Relaxed surfaces of GaTiRh2 (C2/m)

Miller indices refer to the conventional cell with roughly a = 8.8 Å, b = 5.8 Å, c = 4.4 Å, beta = 97.0°. A slab's termination, or an adsorbate's site, needn't be the most stable one. Unless it was free, the lattice is the bulk crystal's, which may come from another functional.

A (001) slab with CO added as an adsorbate (1 C, 4 Ga, 1 O, 8 Rh and 4 Ti atoms), relaxed in RPBE with the first 8 atoms held:
18
Lattice="5.3904 0 0 -2.2007 4.9207 0 0 0 21.3898" pbc="T T F"
Ga 5.001 0.252 5.903
Ti 1.269 2.672 6.134
Rh 2.343 0.238 6.272
Rh 3.929 2.685 6.272
Rh 0.589 1.369 8.322
Ti 3.298 1.356 8.301
Rh 2.181 3.824 8.322
Ga -0.485 3.808 8.357
Ga 5.191 0.129 10.539
Rh 2.519 0.126 10.56
Ti 1.409 2.581 10.557
Rh 4.104 2.57 10.56
Rh 0.875 1.159 12.687
Rh 2.489 3.649 12.687
Ti 3.505 1.222 12.806
Ga -0.181 3.612 12.816
C 4.89 0.325 14.255
O 5.266 0.081 15.353

A (001) slab with CO added as an adsorbate (1 C, 4 Ga, 1 O, 8 Rh and 4 Ti atoms), relaxed in RPBE with the first 8 atoms held:
18
Lattice="5.3904 0 0 -2.2007 4.9207 0 0 0 21.3898" pbc="T T F"
Ga 5.001 0.252 5.903
Ti 1.269 2.672 6.134
Rh 2.343 0.238 6.272
Rh 3.929 2.685 6.272
Rh 0.589 1.369 8.322
Ti 3.298 1.356 8.301
Rh 2.181 3.824 8.322
Ga -0.485 3.808 8.357
Rh 2.572 0.083 10.546
Ga 5.225 0.099 10.547
Ti 1.408 2.567 10.568
Rh 4.076 2.566 10.619
Rh 0.943 1.263 12.608
Ti 3.547 1.228 12.748
Ga -0.179 3.641 12.854
Rh 2.566 3.731 12.926
C 2.532 3.994 14.78
O 2.523 4.09 15.939

A (001) slab with CO added as an adsorbate (1 C, 4 Ga, 1 O, 8 Rh and 4 Ti atoms), relaxed in RPBE with the first 8 atoms held:
18
Lattice="5.3904 0 0 -2.2007 4.9207 0 0 0 21.3898" pbc="T T F"
Ga 5.001 0.252 5.903
Ti 1.269 2.672 6.134
Rh 2.343 0.238 6.272
Rh 3.929 2.685 6.272
Rh 0.589 1.369 8.322
Ti 3.298 1.356 8.301
Rh 2.181 3.824 8.322
Ga -0.485 3.808 8.357
Ga 5.018 0.241 10.549
Ti 1.219 2.704 10.521
Rh 2.336 0.257 10.575
Rh 3.909 2.683 10.575
Rh 0.388 1.596 12.708
Rh 1.891 3.915 12.708
Ti 3.178 1.434 12.771
Ga -0.845 4.042 12.826
C 1.47 2.541 14.219
O 1.456 2.55 15.407

A (001) slab (4 Ga, 8 Rh and 4 Ti atoms), relaxed in RPBE with the first 8 atoms held:
16
Lattice="5.3904 0 0 -2.2007 4.9207 0 0 0 21.3898" pbc="T T F"
Ga 5.001 0.252 5.903
Ti 1.269 2.672 6.134
Rh 2.343 0.238 6.272
Rh 3.929 2.685 6.272
Rh 0.589 1.369 8.322
Ti 3.298 1.356 8.301
Rh 2.181 3.824 8.322
Ga -0.485 3.808 8.357
Ga 5.171 0.146 10.536
Rh 2.507 0.132 10.567
Ti 1.374 2.607 10.593
Rh 4.095 2.583 10.568
Rh 0.78 1.259 12.625
Rh 2.362 3.702 12.625
Ti 3.434 1.276 12.748
Ga -0.295 3.691 12.989
